Relaxed point defects in Ga2AsP (R3m)

Each is one defect in a periodic cell, named by the atoms that it adds and removes. Nearby atoms may have rearranged, and its site needn't be the most stable one. Unless it was free, the lattice is the bulk crystal's, which may come from another functional.

One P vacancy (As12Ga24P11, charge -3), loosely relaxed in r2SCAN:
47
Lattice="-7.8599 2.269 -6.4202 -1.965 -7.9414 -6.4202 -3.93 -9.0758 6.4202" pbc="T T T"
Ga -9.841 -5.684 -10.918
Ga -7.87 -6.769 -9.953
As -7.874 -6.795 -7.41
As -9.826 -10.183 -7.313
As -5.884 -3.398 -7.315
As -3.684 -6.994 -7.131
As -7.895 0.307 -7.124
Ga -11.753 -11.401 -6.46
Ga -9.831 -7.892 -6.472
Ga -5.859 -7.872 -6.523
Ga -3.957 -4.656 -6.498
Ga -7.871 -4.544 -6.494
Ga -6.008 -1.102 -6.495
P -9.724 -14.765 -4.082
P -3.986 -11.421 -4.131
P -7.861 -11.344 -4.096
P -11.753 -11.246 -4.081
P -5.989 -7.951 -4.134
P -9.869 -7.891 -4.076
P -7.864 -4.539 -4.097
P -3.932 -4.511 -4.123
P -5.872 -1.151 -4.12
Ga -3.943 -9.083 -3.563
Ga -1.935 -5.7 -3.535
Ga -5.876 -5.678 -3.368
Ga -3.949 -2.28 -3.358
Ga -7.856 -2.248 -3.364
Ga -9.841 -12.489 -3.347
Ga -5.909 -12.536 -3.333
Ga -7.916 -9.057 -3.333
Ga -11.795 -9.021 -3.195
Ga -9.798 -5.654 -3.183
As -3.936 -9.076 -0.998
As -1.961 -5.688 -0.991
As -5.901 -12.512 -0.867
As -7.892 -9.063 -0.867
As -5.878 -5.684 -0.896
As -3.911 -2.26 -0.89
As -10.011 -5.775 -0.71
Ga -5.893 -10.208 -0.065
Ga -3.895 -6.829 -0.056
Ga -5.882 -3.396 -0.056
Ga -1.885 -3.406 -0.099
Ga -7.896 -6.744 -0.039
P -5.89 -10.206 2.334
P -3.91 -6.868 2.34
Ga -5.851 -7.97 3.221

One P vacancy (As12Ga24P11, charge +1), loosely relaxed in r2SCAN:
47
Lattice="-7.8599 2.269 -6.4202 -1.965 -7.9414 -6.4202 -3.93 -9.0758 6.4202" pbc="T T T"
Ga -7.528 -7.017 -9.615
As -9.842 -10.233 -7.287
As -7.917 -6.811 -7.262
As -5.915 -3.413 -7.257
As -3.901 -6.842 -7.23
As -7.877 0.043 -7.229
Ga -5.903 -7.931 -6.463
Ga -11.805 -11.375 -6.438
Ga -9.89 -7.962 -6.436
Ga -7.874 -4.545 -6.398
Ga -2.153 -8.05 -5.932
P -9.773 -14.734 -4.059
P -11.753 -11.304 -4.057
P -7.866 -11.347 -4.079
P -3.919 -11.332 -4.111
P -9.81 -7.937 -4.064
P -5.88 -7.934 -4.111
P -3.984 -4.512 -4.103
P -5.899 -1.192 -4.1
P -7.908 -4.564 -4.026
Ga -3.745 -8.966 -3.608
Ga -9.822 -12.477 -3.274
Ga -5.896 -12.457 -3.325
Ga -7.839 -9.086 -3.323
Ga -11.782 -9.007 -3.279
Ga -5.925 -5.688 -3.315
Ga -7.891 -2.286 -3.316
Ga -3.9 -2.252 -3.335
Ga -9.883 -5.708 -3.214
Ga -1.985 -5.268 -3.19
As -3.877 -9.044 -1.033
As -5.891 -12.474 -0.877
As -7.854 -9.075 -0.875
As -5.924 -5.675 -0.867
As -3.935 -2.27 -0.889
As -1.998 -5.719 -0.84
As -9.981 -5.761 -0.676
Ga -5.846 -10.182 -0.106
Ga -7.857 -13.621 -0.049
Ga -9.832 -10.202 -0.045
Ga -3.982 -6.853 -0.015
Ga -7.895 -6.803 -0.018
Ga -5.9 -3.406 -0.026
Ga -1.963 -3.415 -0.043
P -5.862 -10.193 2.295
P -3.919 -6.8 2.356
Ga -5.833 -7.971 3.139

One P vacancy (As12Ga24P11, charge -1), loosely relaxed in r2SCAN:
47
Lattice="-7.8599 2.269 -6.4202 -1.965 -7.9414 -6.4202 -3.93 -9.0758 6.4202" pbc="T T T"
Ga -9.621 -5.572 -11.784
Ga -8.027 -6.813 -10.042
As -7.889 -6.795 -7.452
As -9.814 -10.208 -7.296
As -5.926 -3.418 -7.304
As -3.721 -6.911 -7.123
As -7.847 0.229 -7.12
Ga -5.869 -7.879 -6.543
Ga -7.918 -4.568 -6.477
Ga -3.974 -4.577 -6.464
Ga -5.949 -1.15 -6.459
Ga -11.762 -11.335 -6.399
Ga -9.773 -7.932 -6.448
P -3.909 -11.382 -4.136
P -7.863 -11.344 -4.071
P -9.814 -7.936 -4.059
P -5.92 -7.901 -4.136
P -7.915 -4.567 -4.066
P -3.974 -4.481 -4.105
P -5.867 -1.201 -4.1
P -9.792 -14.774 -4.042
P -11.797 -11.306 -4.041
Ga -2.06 -5.823 -3.622
Ga -9.862 -12.501 -3.33
Ga -5.905 -12.474 -3.299
Ga -4.087 -9.161 -3.325
Ga -7.862 -9.082 -3.301
Ga -5.9 -5.631 -3.34
Ga -7.831 -2.29 -3.337
Ga -3.92 -2.265 -3.334
Ga -11.787 -9.043 -3.209
Ga -9.868 -5.697 -3.212
As -1.973 -5.699 -1.03
As -7.864 -9.068 -0.851
As -3.889 -9.051 -0.884
As -5.889 -5.662 -0.878
As -3.913 -2.256 -0.883
As -5.893 -12.484 -0.85
As -9.908 -5.72 -0.673
Ga -1.905 -3.409 -0.119
Ga -5.897 -10.208 -0.023
Ga -7.838 -6.785 0.02
Ga -3.899 -6.766 -0.025
Ga -5.875 -3.39 -0.024
P -5.864 -10.192 2.357
P -3.919 -6.799 2.363
Ga -5.864 -7.953 3.212

One P vacancy (As12Ga24P11, charge -2, atomic moments summing to 0.6 μB), loosely relaxed in r2SCAN:
47
Lattice="-7.8599 2.269 -6.4202 -1.965 -7.9414 -6.4202 -3.93 -9.0758 6.4202" pbc="T T T"
Ga -9.762 -5.632 -11.274
Ga -7.936 -6.805 -9.977
As -7.881 -6.807 -7.425
As -9.831 -10.213 -7.31
As -5.923 -3.418 -7.305
As -3.685 -6.959 -7.121
As -7.869 0.289 -7.117
Ga -9.814 -7.924 -6.462
Ga -5.86 -7.883 -6.524
Ga -7.917 -4.568 -6.479
Ga -3.968 -4.613 -6.485
Ga -5.977 -1.127 -6.484
Ga -11.78 -11.375 -6.421
P -3.94 -11.383 -4.135
P -7.865 -11.345 -4.087
P -9.83 -7.918 -4.068
P -5.933 -7.93 -4.136
P -7.9 -4.561 -4.069
P -3.959 -4.495 -4.113
P -5.875 -1.179 -4.113
P -9.76 -14.77 -4.047
P -11.779 -11.273 -4.049
Ga -2 -5.735 -3.555
Ga -3.88 -9.047 -3.531
Ga -5.893 -5.665 -3.359
Ga -7.854 -2.272 -3.358
Ga -3.933 -2.269 -3.353
Ga -9.857 -12.494 -3.336
Ga -5.899 -12.488 -3.328
Ga -7.869 -9.071 -3.326
Ga -11.786 -9.022 -3.203
Ga -9.85 -5.684 -3.189
As -3.891 -9.056 -0.989
As -1.98 -5.688 -1.004
As -5.9 -12.489 -0.87
As -7.868 -9.075 -0.868
As -5.903 -5.678 -0.891
As -3.919 -2.263 -0.896
As -10.003 -5.773 -0.65
Ga -5.866 -10.196 -0.064
Ga -1.898 -3.402 -0.103
Ga -7.884 -6.782 0.001
Ga -3.913 -6.811 -0.045
Ga -5.888 -3.401 -0.043
P -5.871 -10.198 2.332
P -3.916 -6.822 2.351
Ga -5.849 -7.965 3.212

One P vacancy (As12Ga24P11, charge -4, atomic moments summing to 0.5 μB), loosely relaxed in r2SCAN:
47
Lattice="-7.8599 2.269 -6.4202 -1.965 -7.9414 -6.4202 -3.93 -9.0758 6.4202" pbc="T T T"
Ga -9.854 -5.69 -11.056
Ga -7.948 -6.707 -9.918
As -7.843 -6.803 -7.376
As -9.828 -10.185 -7.316
As -5.873 -3.386 -7.321
As -3.681 -6.999 -7.177
As -7.905 0.317 -7.169
Ga -11.759 -11.425 -6.477
Ga -9.814 -7.894 -6.454
Ga -5.837 -7.877 -6.495
Ga -3.955 -4.671 -6.494
Ga -7.86 -4.537 -6.497
Ga -6.027 -1.085 -6.488
P -9.763 -14.756 -4.106
P -3.976 -11.389 -4.104
P -11.767 -11.285 -4.103
P -7.853 -11.339 -4.094
P -5.955 -7.962 -4.106
P -9.869 -7.907 -4.076
P -7.84 -4.526 -4.114
P -3.907 -4.535 -4.113
P -5.878 -1.113 -4.108
Ga -3.864 -9.04 -3.496
Ga -1.925 -5.799 -3.502
Ga -9.839 -12.486 -3.361
Ga -5.865 -5.68 -3.376
Ga -3.97 -2.295 -3.362
Ga -7.847 -2.239 -3.372
Ga -5.895 -12.531 -3.332
Ga -7.905 -9.047 -3.332
Ga -11.805 -9.07 -3.21
Ga -9.781 -5.646 -3.217
As -1.955 -5.661 -0.958
As -5.905 -12.51 -0.864
As -7.895 -9.066 -0.862
As -3.944 -9.083 -0.94
As -5.877 -5.689 -0.898
As -3.914 -2.261 -0.886
As -10.024 -5.782 -0.776
Ga -7.919 -6.736 -0.059
Ga -5.884 -3.399 -0.055
Ga -1.88 -3.388 -0.074
Ga -5.904 -10.211 -0.026
Ga -3.887 -6.821 -0.036
P -5.913 -10.22 2.348
P -3.922 -6.861 2.343
Ga -5.899 -7.955 3.203

One As vacancy (As11Ga24P12, charge +3), relaxed in r2SCAN:
47
Lattice="-7.8599 2.269 -6.4202 -1.965 -7.9414 -6.4202 -3.93 -9.0758 6.4202" pbc="T T T"
P -9.806 -5.664 -10.434
Ga -7.858 -6.851 -9.724
As -9.78 -10.248 -7.309
As -7.85 -6.813 -7.284
As -3.931 -6.762 -7.292
As -5.901 -3.406 -7.281
As -7.824 -0.025 -7.295
Ga -9.819 -7.948 -6.46
Ga -7.867 -4.543 -6.461
Ga -7.82 -11.32 -6.377
Ga -5.897 -7.948 -6.424
Ga -3.955 -4.518 -6.384
Ga -5.892 -1.165 -6.385
Ga -11.792 -10.917 -6.26
Ga -2.303 -8.139 -6.271
P -3.92 -11.328 -4.072
P -9.819 -7.98 -4.073
P -5.877 -7.942 -4.07
P -7.841 -4.53 -4.074
P -5.898 -1.154 -4.051
P -9.834 -14.743 -4.013
P -11.791 -11.354 -4.007
P -7.844 -11.338 -4.043
P -3.944 -4.53 -4.05
Ga -9.828 -5.675 -3.789
Ga -9.792 -12.46 -3.304
Ga -5.86 -12.453 -3.336
Ga -7.819 -9.063 -3.336
Ga -3.938 -9.08 -3.292
Ga -11.818 -9.041 -3.315
Ga -5.889 -5.697 -3.34
Ga -2.001 -5.655 -3.304
Ga -7.881 -2.257 -3.344
Ga -3.943 -2.276 -3.297
As -5.936 -12.491 -0.887
As -7.89 -9.107 -0.887
As -3.931 -9.077 -0.854
As -1.964 -5.662 -0.863
As -5.903 -5.614 -0.885
As -3.919 -2.26 -0.861
Ga -5.887 -10.205 -0.006
Ga -3.932 -6.8 -0.039
Ga -1.976 -3.402 -0.006
Ga -7.491 -7.023 0.155
P -5.917 -10.219 2.349
P -3.959 -6.785 2.348
Ga -5.882 -7.977 3.107

One As vacancy (As11Ga24P12, charge -3), loosely relaxed in r2SCAN:
47
Lattice="-7.8599 2.269 -6.4202 -1.965 -7.9414 -6.4202 -3.93 -9.0758 6.4202" pbc="T T T"
P -9.76 -5.634 -10.428
Ga -7.816 -6.804 -9.692
As -9.992 -10.378 -7.281
As -5.954 -3.438 -7.322
As -7.807 -6.902 -7.244
As -3.677 -6.853 -7.241
As -7.773 0.243 -7.24
Ga -12.074 -11.875 -6.638
Ga -7.935 -4.582 -6.451
Ga -13.032 -14.329 -6.351
Ga -9.836 -8.072 -6.39
Ga -5.748 -7.934 -6.422
P -9.834 -14.767 -4.13
P -7.877 -11.355 -4.111
P -11.81 -11.342 -4.134
P -3.922 -11.309 -4.057
P -5.864 -7.949 -4.057
P -7.859 -4.534 -4.105
P -3.928 -4.535 -4.084
P -5.89 -1.135 -4.084
P -9.807 -7.892 -4.04
Ga -9.867 -12.503 -3.363
Ga -5.921 -12.484 -3.331
Ga -11.735 -9.086 -3.295
Ga -7.877 -9.097 -3.328
Ga -3.88 -9.042 -3.285
Ga -5.91 -5.647 -3.32
Ga -1.938 -5.634 -3.272
Ga -7.848 -2.289 -3.318
Ga -3.91 -2.259 -3.338
Ga -9.706 -5.604 -2.824
As -5.914 -12.456 -0.873
As -7.847 -9.104 -0.87
As -6.124 -5.738 -0.864
As -3.938 -2.277 -0.867
As -3.886 -9.051 -0.829
As -2.02 -5.581 -0.824
Ga -8.461 -6.787 -0.217
Ga -7.889 -13.621 -0.061
Ga -9.845 -10.231 -0.062
Ga -5.966 -3.449 -0.057
Ga -5.872 -10.2 -0.009
Ga -4.049 -6.752 0.028
Ga -1.882 -3.285 -0.001
P -5.866 -10.196 2.36
P -3.88 -6.817 2.379
Ga -5.877 -7.893 3.123

One As vacancy (As11Ga24P12, charge +1), loosely relaxed in r2SCAN:
47
Lattice="-7.8599 2.269 -6.4202 -1.965 -7.9414 -6.4202 -3.93 -9.0758 6.4202" pbc="T T T"
P -9.756 -5.678 -10.493
Ga -7.844 -6.829 -9.679
As -9.788 -10.242 -7.295
As -3.665 -6.874 -7.27
As -5.922 -3.471 -7.27
As -7.794 0.027 -7.263
As -7.769 -6.859 -7.24
Ga -7.937 -4.572 -6.461
Ga -5.735 -7.962 -6.408
Ga -9.793 -7.935 -6.435
Ga -3.957 -4.616 -6.418
Ga -11.82 -10.967 -6.278
P -9.866 -14.763 -4.079
P -3.916 -11.33 -4.061
P -9.811 -7.987 -4.05
P -5.86 -7.951 -4.055
P -3.951 -4.56 -4.052
P -7.859 -4.542 -4.063
P -5.892 -1.151 -4.072
P -11.8 -11.373 -4.006
P -7.863 -11.36 -4.04
Ga -9.84 -5.688 -3.657
Ga -9.819 -12.527 -3.299
Ga -5.872 -12.454 -3.313
Ga -11.806 -9.062 -3.282
Ga -7.817 -9.093 -3.294
Ga -3.881 -9.059 -3.333
Ga -5.904 -5.694 -3.278
Ga -2.001 -5.704 -3.299
Ga -7.861 -2.261 -3.343
Ga -3.938 -2.288 -3.323
As -5.971 -12.435 -0.861
As -3.893 -9.059 -0.869
As -7.889 -9.04 -0.859
As -3.917 -2.287 -0.864
As -6.165 -5.688 -0.823
As -2.04 -5.643 -0.847
Ga -9.795 -10.282 -0.029
Ga -5.901 -10.136 -0.002
Ga -11.245 -6.755 -0.031
Ga -4.076 -6.782 -0.037
Ga -8.397 -6.744 -0.041
Ga -5.874 -3.441 0.026
Ga -1.935 -3.367 0.001
P -5.899 -10.218 2.351
P -3.964 -6.785 2.36
Ga -5.908 -7.955 3.116

One As vacancy (As11Ga24P12, charge -1), loosely relaxed in r2SCAN:
47
Lattice="-7.8599 2.269 -6.4202 -1.965 -7.9414 -6.4202 -3.93 -9.0758 6.4202" pbc="T T T"
P -9.701 -5.627 -10.523
Ga -7.83 -6.811 -9.664
As -9.969 -10.304 -7.252
As -5.977 -3.459 -7.275
As -7.778 0.156 -7.274
As -7.792 -6.883 -7.209
As -3.622 -6.884 -7.212
Ga -12.012 -11.8 -6.708
Ga -3.965 -4.573 -6.468
Ga -5.913 -1.184 -6.455
Ga -7.938 -11.357 -6.445
Ga -9.828 -7.992 -6.389
Ga -5.727 -7.934 -6.413
Ga -7.977 -4.579 -6.433
P -11.811 -11.396 -4.186
P -7.908 -11.329 -4.08
P -3.928 -11.302 -4.06
P -3.951 -4.538 -4.069
P -5.888 -1.132 -4.066
P -9.813 -14.787 -4.022
P -9.811 -7.891 -3.979
P -5.856 -7.938 -4.048
P -7.873 -4.509 -4.031
Ga -9.884 -12.506 -3.33
Ga -5.935 -12.405 -3.291
Ga -11.776 -9.123 -3.318
Ga -7.839 -9.078 -3.281
Ga -3.844 -9.026 -3.35
Ga -5.907 -5.671 -3.275
Ga -1.955 -5.652 -3.317
Ga -9.869 -5.56 -3.334
Ga -3.917 -2.266 -3.328
Ga -7.857 -2.225 -3.283
As -5.93 -12.45 -0.852
As -3.868 -9.029 -0.866
As -3.946 -2.268 -0.858
As -7.836 -9.14 -0.836
As -6.17 -5.711 -0.823
As -2.032 -5.588 -0.847
Ga -10.943 -6.528 -0.072
Ga -5.844 -10.199 -0.009
Ga -8.338 -6.897 0.012
Ga -4.064 -6.744 -0.037
Ga -1.91 -3.298 -0.005
P -5.864 -10.207 2.355
P -3.971 -6.739 2.358
Ga -5.872 -7.948 3.186

One As vacancy (As11Ga24P12, charge +2, atomic moments summing to 0.4 μB), relaxed in r2SCAN:
47
Lattice="-7.8599 2.269 -6.4202 -1.965 -7.9414 -6.4202 -3.93 -9.0758 6.4202" pbc="T T T"
P -9.801 -5.656 -10.483
Ga -7.88 -6.832 -9.717
As -9.805 -10.254 -7.296
As -7.84 -6.835 -7.272
As -3.898 -6.787 -7.293
As -5.927 -3.419 -7.265
As -7.827 0.022 -7.293
Ga -7.834 -11.324 -6.389
Ga -5.863 -7.951 -6.414
Ga -9.827 -7.949 -6.437
Ga -1.963 -7.937 -6.416
Ga -7.903 -4.563 -6.44
Ga -3.964 -4.535 -6.411
Ga -5.909 -1.16 -6.41
Ga -11.815 -11.107 -6.323
P -3.921 -11.331 -4.063
P -9.821 -7.978 -4.056
P -5.877 -7.943 -4.063
P -7.86 -4.541 -4.05
P -3.938 -4.537 -4.061
P -5.9 -1.143 -4.061
P -9.853 -14.744 -4.019
P -11.8 -11.374 -4.023
P -7.859 -11.347 -4.046
Ga -9.843 -5.684 -3.592
Ga -9.815 -12.473 -3.289
Ga -5.877 -12.457 -3.329
Ga -11.808 -9.068 -3.316
Ga -7.829 -9.076 -3.328
Ga -3.916 -9.07 -3.327
Ga -5.889 -5.685 -3.334
Ga -1.995 -5.675 -3.293
Ga -7.868 -2.262 -3.335
Ga -3.943 -2.276 -3.314
As -5.943 -12.479 -0.882
As -7.88 -9.117 -0.882
As -3.917 -9.071 -0.87
As -5.922 -5.626 -0.875
As -3.92 -2.261 -0.865
As -1.979 -5.642 -0.849
Ga -5.871 -10.199 0.001
Ga -3.94 -6.806 -0.021
Ga -1.96 -3.369 0.005
Ga -7.654 -6.951 0.103
P -5.907 -10.219 2.35
P -3.959 -6.789 2.361
Ga -5.894 -7.964 3.104

One As vacancy (As11Ga24P12, charge -2, atomic moments summing to 0.6 μB), loosely relaxed in r2SCAN:
47
Lattice="-7.8599 2.269 -6.4202 -1.965 -7.9414 -6.4202 -3.93 -9.0758 6.4202" pbc="T T T"
P -9.703 -5.595 -10.588
Ga -7.86 -6.803 -9.705
As -9.986 -10.362 -7.262
As -5.986 -3.455 -7.27
As -7.817 -6.899 -7.247
As -3.635 -6.882 -7.224
As -7.776 0.287 -7.235
Ga -12.052 -11.687 -6.482
Ga -3.98 -4.578 -6.471
Ga -5.954 -1.158 -6.471
Ga -9.841 -8.048 -6.42
Ga -5.744 -7.931 -6.438
Ga -7.977 -4.605 -6.416
P -9.829 -14.785 -4.062
P -7.892 -11.362 -4.084
P -11.816 -11.334 -4.067
P -3.919 -11.311 -4.068
P -5.86 -7.95 -4.067
P -3.953 -4.547 -4.073
P -5.909 -1.148 -4.073
P -9.818 -7.955 -4.049
P -7.921 -4.573 -4.03
Ga -3.827 -9.016 -3.372
Ga -9.879 -12.515 -3.32
Ga -5.913 -12.459 -3.311
Ga -11.773 -9.082 -3.256
Ga -7.852 -9.099 -3.309
Ga -5.925 -5.673 -3.3
Ga -1.959 -5.665 -3.285
Ga -7.871 -2.293 -3.304
Ga -3.926 -2.269 -3.343
Ga -9.882 -5.702 -3.085
As -5.942 -12.445 -0.856
As -7.851 -9.137 -0.854
As -3.869 -9.04 -0.884
As -3.946 -2.278 -0.869
As -6.112 -5.738 -0.838
As -2.023 -5.59 -0.826
Ga -10.777 -6.228 -0.198
Ga -8.287 -6.868 -0.053
Ga -5.854 -10.189 -0.019
Ga -4.032 -6.766 -0.002
Ga -5.966 -3.444 -0.031
Ga -1.881 -3.278 -0.019
P -5.875 -10.197 2.351
P -3.939 -6.793 2.369
Ga -5.889 -7.922 3.174

One As vacancy (As11Ga24P12, charge -4, atomic moments summing to 0.6 μB), loosely relaxed in r2SCAN:
47
Lattice="-7.8599 2.269 -6.4202 -1.965 -7.9414 -6.4202 -3.93 -9.0758 6.4202" pbc="T T T"
P -9.801 -5.66 -10.455
Ga -7.823 -6.773 -9.704
As -9.94 -10.319 -7.272
As -3.779 -6.847 -7.261
As -5.888 -3.4 -7.292
As -7.818 0.15 -7.259
As -7.838 -6.845 -7.245
Ga -11.897 -12.08 -6.705
Ga -9.837 -8.032 -6.395
Ga -5.808 -7.92 -6.421
Ga -7.865 -4.541 -6.417
P -9.849 -14.74 -4.148
P -11.797 -11.368 -4.148
P -7.867 -11.348 -4.084
P -3.922 -11.335 -4.052
P -5.883 -7.94 -4.054
P -7.851 -4.536 -4.072
P -3.902 -4.534 -4.079
P -5.876 -1.114 -4.078
P -9.825 -7.903 -4.04
Ga -9.862 -12.499 -3.335
Ga -5.919 -12.502 -3.289
Ga -11.758 -9.119 -3.317
Ga -7.892 -9.084 -3.288
Ga -3.904 -9.059 -3.28
Ga -1.918 -5.659 -3.284
Ga -5.882 -5.638 -3.298
Ga -7.821 -2.279 -3.298
Ga -3.901 -2.254 -3.331
Ga -9.749 -5.628 -2.791
As -6.044 -5.719 -0.852
As -3.926 -2.267 -0.858
As -5.797 -12.543 -0.836
As -3.923 -9.07 -0.824
As -7.863 -8.96 -0.835
As -1.984 -5.633 -0.825
Ga -8.547 -6.533 -0.289
Ga -7.826 -13.617 -0.057
Ga -9.808 -10.179 -0.056
Ga -5.943 -10.24 -0.056
Ga -4.011 -6.769 0.027
Ga -11.264 -6.501 -0.02
Ga -5.936 -3.429 -0.048
Ga -1.903 -3.338 0.001
P -5.875 -10.2 2.338
P -3.898 -6.826 2.381
Ga -5.919 -7.893 3.101

One Ga vacancy (As12Ga23P12, charge -3), relaxed in r2SCAN:
47
Lattice="-7.8599 2.269 -6.4202 -1.965 -7.9414 -6.4202 -3.93 -9.0758 6.4202" pbc="T T T"
P -9.83 -5.674 -10.619
Ga -7.94 -6.747 -9.735
As -9.835 -10.195 -7.272
As -7.828 -6.814 -7.263
As -5.868 -3.383 -7.27
As -3.662 -7.006 -7.206
As -7.902 0.334 -7.204
Ga -11.769 -11.458 -6.471
Ga -5.785 -7.885 -6.472
Ga -3.944 -4.694 -6.497
Ga -6.038 -1.062 -6.495
Ga -9.809 -7.923 -6.396
Ga -7.847 -4.527 -6.445
P -9.84 -14.751 -4.081
P -11.801 -11.353 -4.082
P -7.857 -11.343 -4.063
P -3.929 -11.318 -4.071
P -5.872 -7.953 -4.071
P -3.908 -4.559 -4.095
P -7.846 -4.529 -4.072
P -5.902 -1.103 -4.093
P -9.844 -7.933 -4.039
Ga -9.846 -12.489 -3.307
Ga -5.877 -12.487 -3.301
Ga -7.859 -9.055 -3.302
Ga -3.84 -9.024 -3.299
Ga -1.954 -5.771 -3.316
Ga -5.872 -5.675 -3.324
Ga -3.951 -2.28 -3.334
Ga -7.849 -2.247 -3.322
Ga -11.809 -9.109 -3.2
Ga -9.794 -5.654 -3.197
As -5.888 -5.688 -0.853
As -3.924 -2.262 -0.859
As -5.897 -12.512 -0.84
As -7.89 -9.057 -0.841
As -3.948 -9.086 -0.824
As -10.041 -5.796 -0.789
As -1.959 -5.638 -0.844
Ga -5.934 -10.231 0.007
Ga -3.907 -6.801 0.023
Ga -7.949 -6.729 -0.049
Ga -5.887 -3.399 -0.018
Ga -1.867 -3.333 -0.05
P -5.904 -10.214 2.364
P -3.933 -6.825 2.38
Ga -5.934 -7.939 3.218

One Ga vacancy (As12Ga23P12, charge -2, atomic moments summing to 0.6 μB), relaxed in r2SCAN:
47
Lattice="-7.8599 2.269 -6.4202 -1.965 -7.9414 -6.4202 -3.93 -9.0758 6.4202" pbc="T T T"
P -9.792 -5.651 -10.604
Ga -7.923 -6.763 -9.731
As -9.838 -10.221 -7.273
As -7.82 -6.83 -7.259
As -5.888 -3.393 -7.255
As -3.618 -6.997 -7.199
As -7.874 0.368 -7.197
Ga -5.767 -7.888 -6.478
Ga -3.959 -4.693 -6.492
Ga -6.046 -1.074 -6.489
Ga -11.814 -11.422 -6.434
Ga -9.816 -7.941 -6.408
Ga -7.875 -4.544 -6.438
P -9.83 -14.759 -4.056
P -11.801 -11.337 -4.059
P -7.86 -11.343 -4.055
P -3.921 -11.316 -4.081
P -5.863 -7.948 -4.082
P -3.916 -4.555 -4.091
P -7.869 -4.542 -4.052
P -5.901 -1.112 -4.089
P -9.843 -7.95 -4.046
Ga -9.852 -12.492 -3.296
Ga -5.876 -12.479 -3.309
Ga -7.85 -9.057 -3.308
Ga -3.838 -9.024 -3.339
Ga -9.844 -5.68 -3.251
Ga -5.881 -5.678 -3.327
Ga -1.957 -5.744 -3.315
Ga -7.855 -2.253 -3.326
Ga -3.946 -2.278 -3.342
Ga -11.813 -9.096 -3.191
As -3.929 -9.077 -0.853
As -5.911 -5.679 -0.854
As -3.911 -2.257 -0.867
As -5.918 -12.5 -0.848
As -7.89 -9.08 -0.846
As -9.995 -5.767 -0.795
As -1.967 -5.626 -0.842
Ga -1.857 -3.32 -0.057
Ga -5.92 -10.222 -0.004
Ga -7.942 -6.784 -0.011
Ga -3.925 -6.801 0.01
Ga -5.886 -3.4 -0.007
P -5.894 -10.207 2.357
P -3.949 -6.818 2.373
Ga -5.927 -7.948 3.228

One interstitial P atom (As12Ga24P13, charge +1), relaxed in r2SCAN:
49
Lattice="-7.8599 2.269 -6.4202 -1.965 -7.9414 -6.4202 -3.93 -9.0758 6.4202" pbc="T T T"
P -9.781 -5.599 -10.418
Ga -7.821 -6.765 -9.691
As -7.827 -6.765 -7.258
As -3.873 -6.795 -7.262
As -5.899 -3.375 -7.305
As -7.828 0.068 -7.251
As -9.804 -10.171 -7.247
Ga -13.696 -14.702 -6.357
Ga -11.772 -11.306 -6.395
Ga -9.764 -7.908 -6.389
Ga -5.859 -7.83 -6.37
Ga -7.859 -4.493 -6.416
P -4.134 -4.867 -4.151
P -7.854 -11.357 -4.093
P -6.104 -1.077 -4.102
P -9.811 -14.736 -4.049
P -11.776 -11.261 -4.046
P -5.876 -8.046 -4.028
P -9.642 -7.888 -4.04
P -7.88 -4.52 -4.049
P -3.943 -11.286 -3.946
Ga -4.565 -2.674 -3.664
Ga -9.842 -12.46 -3.344
Ga -7.8 -9.146 -3.272
Ga -11.531 -8.998 -3.287
Ga -6.059 -5.847 -3.28
Ga -9.816 -5.63 -3.277
Ga -1.984 -5.538 -3.267
Ga -7.958 -2.282 -3.253
Ga -5.899 -12.406 -3.241
Ga -3.855 -9.014 -3.23
P -2.557 -2.394 -2.764
As -5.884 -5.692 -0.851
As -5.904 -12.44 -0.778
As -7.833 -9.076 -0.81
As -3.882 -9.03 -0.777
As -9.795 -5.628 -0.828
As -1.957 -5.599 -0.817
As -3.798 -2.169 -0.749
Ga -7.891 -13.621 -0.054
Ga -5.885 -3.412 -0.064
Ga -9.832 -10.187 -0.038
Ga -7.852 -6.792 0.018
Ga -3.897 -6.753 0.041
Ga -5.863 -10.172 0.069
Ga -1.88 -3.378 0.145
P -5.544 -9.952 2.42
P -3.872 -6.698 2.396
Ga -5.824 -7.748 3.167

One interstitial P atom (As12Ga24P13, charge +3), loosely relaxed in r2SCAN:
49
Lattice="-7.8599 2.269 -6.4202 -1.965 -7.9414 -6.4202 -3.93 -9.0758 6.4202" pbc="T T T"
P -9.807 -5.663 -10.51
Ga -7.84 -6.793 -9.793
As -8.029 -6.725 -7.356
As -9.77 -10.177 -7.275
As -3.945 -6.847 -7.332
As -5.88 -3.398 -7.29
As -7.898 0.014 -7.329
Ga -13.476 -14.582 -6.41
Ga -11.731 -11.288 -6.401
Ga -9.917 -7.931 -6.426
Ga -6.2 -7.79 -6.363
Ga -7.81 -4.513 -6.398
Ga -7.887 -11.364 -6.322
P -3.941 -9.083 -6.337
Ga -3.916 -4.493 -6.349
Ga -5.852 -1.151 -6.347
P -9.814 -14.733 -4.059
P -11.767 -11.344 -4.058
P -9.847 -7.932 -4.08
P -7.848 -4.533 -4.074
P -3.933 -11.415 -4.025
P -7.845 -11.336 -4.006
P -5.954 -7.913 -4.026
P -3.926 -4.543 -4.023
P -5.892 -1.133 -4.022
Ga -11.822 -9.063 -3.403
Ga -3.955 -9.093 -3.405
Ga -9.814 -5.667 -3.384
Ga -1.939 -5.664 -3.371
Ga -3.899 -2.255 -3.38
Ga -9.81 -12.474 -3.317
Ga -5.914 -12.533 -3.304
Ga -7.915 -9.064 -3.305
Ga -5.905 -5.646 -3.292
Ga -7.838 -2.295 -3.292
As -5.879 -12.537 -0.867
As -4 -9.117 -0.934
As -7.907 -9.036 -0.868
As -1.976 -5.861 -0.933
As -9.66 -5.574 -0.943
As -5.84 -5.646 -0.855
As -3.887 -2.247 -0.899
Ga -5.963 -10.248 -0.07
Ga -3.967 -6.893 -0.005
Ga -7.787 -6.787 0.017
Ga -1.98 -3.746 0.06
P -5.907 -10.219 2.285
P -3.93 -6.831 2.339
Ga -5.896 -7.976 3.013
